Relaxed surfaces of MgGaBO4 (Pnma)

Miller indices refer to the conventional cell with roughly a = 9.3 Å, b = 3.1 Å, c = 9.4 Å. A slab's termination, or an adsorbate's site, needn't be the most stable one. Unless it was free, the lattice is the bulk crystal's, which may come from another functional.

A (010) slab (16 B, 16 Ga, 16 Mg and 64 O atoms), relaxed in r2SCAN+rVV10:
112
Lattice="9.1975 0 0 0 9.2896 0 0 0 26.516" pbc="T T F"
B 7.79 1.257 7.141
O 9.112 1.361 7.055
O 8.936 5.605 7.149
O 7.032 2.486 7.188
O 7.121 0.021 7.276
Mg 8.157 7.512 7.32
Ga 8.128 3.967 7.477
O 4.738 5.721 8.433
O 4.786 1.073 8.622
B 6.024 5.824 8.597
O 6.723 7.061 8.621
Mg 0.947 1.588 8.704
Mg 5.623 2.847 8.707
O 2.138 6.826 8.706
O 0.14 8.046 8.683
B 1.5 8.06 8.74
Ga 5.843 8.858 8.714
O 0.195 3.593 8.792
O 6.819 4.631 8.764
Ga 0.91 5.421 8.772
O 2.16 9.244 8.874
Ga 3.569 0.613 10.015
Mg 3.672 6.333 9.988
O 2.387 2.229 10.129
B 3.066 3.448 10.145
O 4.407 3.451 10.12
O 4.581 8.197 10.094
O 7.003 2.408 10.243
O 2.343 4.649 10.205
B 7.709 1.206 10.263
O 9.03 1.197 10.254
O 9.048 5.732 10.302
Mg 8.231 7.584 10.298
O 7.002 9.285 10.267
Ga 8.122 4.024 10.362
O 4.772 5.847 11.618
O 4.665 1.049 11.65
Mg 5.521 2.91 11.709
O 6.816 4.63 11.748
B 6.099 5.84 11.698
O 2.219 6.882 11.727
O 6.809 7.046 11.741
Ga 5.614 8.621 11.693
O 2.237 0.003 11.794
Mg 0.995 1.717 11.759
O 0.089 3.575 11.809
Ga 1.104 5.272 11.786
O 0.187 8.098 11.791
B 1.524 8.094 11.772
Ga 3.527 0.622 13.169
B 3.078 3.45 13.246
O 4.409 3.45 13.231
Mg 3.645 6.361 13.185
O 4.521 8.207 13.226
B 7.676 1.194 13.27
O 9.008 1.195 13.285
O 2.375 2.244 13.258
O 6.974 2.401 13.257
Ga 8.126 4.023 13.347
O 2.36 4.656 13.259
O 9.12 5.727 13.29
Mg 8.244 7.574 13.331
O 6.959 9.279 13.257
O 4.688 1.07 14.707
O 6.835 4.642 14.722
O 4.786 5.836 14.725
B 6.122 5.841 14.744
Ga 5.703 8.662 14.73
O 2.217 0.015 14.768
Mg 0.922 1.735 14.807
Mg 5.594 2.927 14.757
Ga 1.015 5.314 14.823
O 2.21 6.888 14.775
O 6.817 7.052 14.789
B 1.501 8.094 14.818
O 0.066 3.596 14.866
O 0.173 8.087 14.898
Ga 3.523 0.621 16.154
O 2.404 4.65 16.249
Mg 3.633 6.35 16.218
O 4.45 8.203 16.214
O 2.404 2.237 16.273
B 3.111 3.439 16.253
O 4.431 3.448 16.262
O 6.941 9.285 16.311
B 7.665 1.197 16.371
O 9.006 1.194 16.396
O 6.986 2.416 16.387
O 9.18 5.738 16.422
Ga 8.167 4.032 16.5
Mg 8.27 7.601 16.528
O 6.758 4.691 17.642
O 4.794 1.051 17.724
Ga 5.509 8.514 17.744
O 2.22 0.014 17.752
Mg 1.024 1.797 17.809
Mg 5.546 3.057 17.812
Ga 1.244 5.077 17.802
O 4.739 5.889 17.833
B 6.098 5.874 17.776
O 6.737 7.108 17.81
O 0.187 3.572 17.894
O 2.124 6.873 17.895
B 1.426 8.11 17.919
O 0.139 8.213 18.083
Ga 3.529 0.678 19.039
O 2.522 4.623 19.24
Mg 3.558 6.422 19.196
O 2.433 2.159 19.328
B 3.191 3.388 19.375
O 4.337 8.33 19.367
O 4.513 3.284 19.461

A (010) slab (16 B, 16 Ga, 16 Mg and 64 O atoms), relaxed in r2SCAN+rVV10:
112
Lattice="9.1975 0 0 0 9.2896 0 0 0 24.9915" pbc="T T F"
O 9.026 1.097 6.957
O 4.427 3.548 6.957
B 7.715 1.162 7.117
B 3.116 3.483 7.117
O 8.787 5.637 7.09
O 4.188 8.298 7.09
O 2.451 2.217 7.203
O 7.05 2.428 7.203
O 2.356 4.666 7.275
Mg 3.501 6.373 7.308
Mg 8.1 7.561 7.308
O 6.955 9.268 7.275
Ga 3.405 0.644 7.412
Ga 8.004 4.001 7.412
Mg 0.877 1.703 8.519
Mg 5.476 2.941 8.519
Ga 0.999 5.239 8.546
Ga 5.598 8.695 8.546
O 4.659 1.098 8.722
O 0.06 3.547 8.722
B 6.032 5.843 8.7
O 4.705 5.862 8.679
O 2.121 6.885 8.668
O 6.72 7.05 8.668
O 0.106 8.073 8.679
B 1.433 8.092 8.7
O 2.127 0.013 8.753
O 6.726 4.632 8.753
O 8.995 1.195 10.142
O 4.396 3.45 10.142
B 7.661 1.195 10.202
O 2.366 2.237 10.229
O 6.964 2.408 10.229
B 3.063 3.45 10.202
O 2.342 4.653 10.25
O 9.09 5.694 10.163
O 4.491 8.24 10.163
O 6.941 9.282 10.25
Ga 3.519 0.655 10.296
Ga 8.118 3.99 10.296
Mg 3.601 6.374 10.255
Mg 8.2 7.56 10.255
O 2.235 0.007 11.745
Mg 0.941 1.713 11.687
Mg 5.54 2.932 11.687
O 6.833 4.637 11.745
Ga 1.067 5.266 11.681
O 4.781 5.836 11.742
B 6.112 5.842 11.742
O 2.214 6.886 11.73
O 6.813 7.048 11.73
O 0.182 8.098 11.742
B 1.514 8.093 11.742
Ga 5.665 8.669 11.681
O 4.672 1.081 11.771
O 0.073 3.564 11.771
B 7.684 1.197 13.25
O 9.015 1.191 13.249
B 3.085 3.448 13.25
O 4.416 3.454 13.249
O 2.364 4.652 13.247
O 9.124 5.725 13.22
O 4.525 8.209 13.22
O 6.963 9.282 13.247
Ga 3.532 0.621 13.311
O 2.385 2.241 13.261
O 6.983 2.404 13.261
Ga 8.131 4.024 13.311
Mg 3.658 6.357 13.304
Mg 8.256 7.577 13.304
O 2.257 0.008 14.742
Mg 0.998 1.73 14.736
Mg 5.596 2.915 14.736
O 6.855 4.637 14.742
Ga 1.08 5.3 14.696
Ga 5.678 8.635 14.696
O 4.707 1.049 14.829
O 0.108 3.596 14.829
O 4.801 5.839 14.85
B 6.135 5.839 14.789
O 2.233 6.881 14.762
O 6.832 7.053 14.762
O 0.203 8.095 14.85
B 1.536 8.095 14.789
O 2.471 4.657 16.238
O 7.07 9.277 16.238
B 7.764 1.198 16.291
O 9.091 1.217 16.313
O 2.477 2.24 16.324
O 7.076 2.405 16.324
B 3.165 3.447 16.291
O 4.492 3.428 16.313
O 9.137 5.743 16.269
O 4.539 8.191 16.269
Ga 3.6 0.594 16.446
Ga 8.198 4.05 16.446
Mg 3.722 6.348 16.473
Mg 8.32 7.586 16.473
Ga 1.193 5.289 17.58
Ga 5.792 8.645 17.58
O 2.243 0.021 17.717
Mg 1.097 1.729 17.683
Mg 5.696 2.916 17.683
O 6.842 4.624 17.717
O 2.147 6.862 17.788
O 6.746 7.072 17.788
O 5.009 0.992 17.902
O 0.41 3.653 17.902
B 6.081 5.806 17.874
B 1.483 8.128 17.874
O 4.77 5.742 18.035
O 0.172 8.193 18.035

A (010) slab (24 B, 24 Ga, 24 Mg and 96 O atoms), relaxed in r2SCAN+rVV10 with the first 70 atoms held:
168
Lattice="9.1975 0 0 0 9.2896 0 0 0 32.6139" pbc="T T F"
Ga 3.536 0.63 13.258
B 7.675 1.201 13.258
O 9.005 1.197 13.258
O 2.373 2.234 13.258
O 6.972 2.41 13.258
B 3.077 3.444 13.258
O 4.407 3.448 13.258
Ga 8.135 4.014 13.258
O 2.354 4.648 13.258
O 9.12 5.717 13.258
Mg 3.642 6.367 13.258
Mg 8.241 7.568 13.258
O 4.521 8.218 13.258
O 6.953 9.286 13.258
O 2.245 0.003 14.782
O 4.677 1.072 14.782
Mg 0.957 1.722 14.782
Mg 5.555 2.923 14.782
O 0.078 3.573 14.782
O 6.844 4.641 14.782
Ga 1.063 5.275 14.782
O 4.791 5.842 14.782
B 6.121 5.846 14.782
O 2.225 6.879 14.782
O 6.824 7.055 14.782
O 0.192 8.093 14.782
B 1.522 8.089 14.782
Ga 5.661 8.659 14.782
Ga 3.536 0.63 16.307
B 7.675 1.201 16.307
O 9.005 1.197 16.307
O 2.373 2.234 16.307
O 6.972 2.41 16.307
B 3.077 3.444 16.307
O 4.407 3.448 16.307
Ga 8.135 4.014 16.307
O 2.354 4.648 16.307
O 9.12 5.717 16.307
Mg 3.642 6.367 16.307
Mg 8.241 7.568 16.307
O 4.521 8.218 16.307
O 6.953 9.286 16.307
O 2.245 0.003 17.831
O 4.677 1.072 17.831
Mg 0.957 1.722 17.831
Mg 5.555 2.923 17.831
O 0.078 3.573 17.831
O 6.844 4.641 17.831
Ga 1.063 5.275 17.831
O 4.791 5.842 17.831
B 6.121 5.846 17.831
O 2.225 6.879 17.831
O 6.824 7.055 17.831
O 0.192 8.093 17.831
B 1.522 8.089 17.831
Ga 5.661 8.659 17.831
Ga 3.536 0.63 19.356
B 7.675 1.201 19.356
O 9.005 1.197 19.356
O 2.373 2.234 19.356
O 6.972 2.41 19.356
B 3.077 3.444 19.356
O 4.407 3.448 19.356
Ga 8.135 4.014 19.356
O 2.354 4.648 19.356
O 9.12 5.717 19.356
Mg 3.642 6.367 19.356
Mg 8.241 7.568 19.356
O 4.521 8.218 19.356
O 6.953 9.286 19.356
O 9.094 1.365 7.048
B 7.773 1.262 7.143
O 8.91 5.616 7.124
O 7.015 2.492 7.19
O 7.099 0.03 7.286
Mg 8.133 7.526 7.305
Ga 8.116 3.972 7.459
O 4.733 5.727 8.471
B 6.021 5.831 8.614
O 6.718 7.069 8.629
O 4.768 1.076 8.658
Mg 0.953 1.593 8.688
Mg 5.611 2.848 8.723
Ga 0.895 5.442 8.741
O 2.14 6.827 8.711
O 0.141 8.041 8.651
B 1.5 8.063 8.735
Ga 5.826 8.865 8.741
O 0.204 3.608 8.757
O 6.818 4.635 8.765
O 2.156 9.244 8.888
Mg 3.666 6.339 10.029
Ga 3.554 0.607 10.066
O 2.384 2.234 10.134
O 4.405 3.457 10.144
O 4.582 8.2 10.13
O 9.029 1.206 10.227
O 7.001 2.416 10.243
B 3.064 3.453 10.161
O 2.343 4.654 10.219
O 7.001 0.004 10.274
B 7.71 1.212 10.257
Ga 8.122 4.028 10.327
O 9.04 5.738 10.278
Mg 8.223 7.591 10.268
O 4.659 1.056 11.695
Mg 1.001 1.704 11.742
Mg 5.516 2.907 11.726
O 4.769 5.848 11.672
B 6.096 5.848 11.719
O 2.228 6.883 11.74
O 6.808 7.051 11.738
O 0.198 8.103 11.737
Ga 5.616 8.643 11.73
O 2.253 0.004 11.801
O 0.101 3.571 11.758
O 6.819 4.634 11.756
Ga 1.111 5.279 11.754
B 1.536 8.098 11.759
O 6.851 4.641 20.813
O 2.22 0.011 20.858
O 4.7 1.074 20.856
Mg 0.917 1.738 20.888
Mg 5.6 2.941 20.872
O 0.06 3.589 20.919
Ga 1.017 5.292 20.884
O 4.797 5.831 20.877
B 6.134 5.836 20.855
O 2.21 6.883 20.876
O 6.827 7.051 20.874
O 0.17 8.087 20.942
B 1.497 8.087 20.895
Ga 5.709 8.655 20.86
Ga 3.523 0.617 22.287
O 2.403 4.641 22.339
Mg 3.624 6.344 22.346
O 4.441 8.197 22.336
O 2.403 2.229 22.371
B 3.111 3.433 22.357
O 4.43 3.439 22.387
O 6.942 9.28 22.395
B 7.662 1.192 22.453
O 9.004 1.187 22.47
O 6.983 2.411 22.48
Ga 8.153 4.037 22.548
O 9.181 5.735 22.484
Mg 8.265 7.595 22.584
O 6.755 4.691 23.726
O 2.219 0.01 23.849
O 4.803 1.037 23.856
Mg 1.012 1.797 23.891
Mg 5.552 3.051 23.926
Ga 1.227 5.07 23.873
B 6.098 5.872 23.879
O 6.739 7.107 23.903
Ga 5.493 8.493 23.873
O 0.17 3.569 23.956
O 4.74 5.893 23.963
O 2.12 6.866 23.985
B 1.422 8.103 24
O 0.135 8.207 24.142
Ga 3.517 0.673 25.155
O 2.5 4.614 25.328
Mg 3.534 6.408 25.309
O 2.416 2.152 25.424
B 3.174 3.383 25.471
O 4.311 8.318 25.49
O 4.496 3.28 25.566
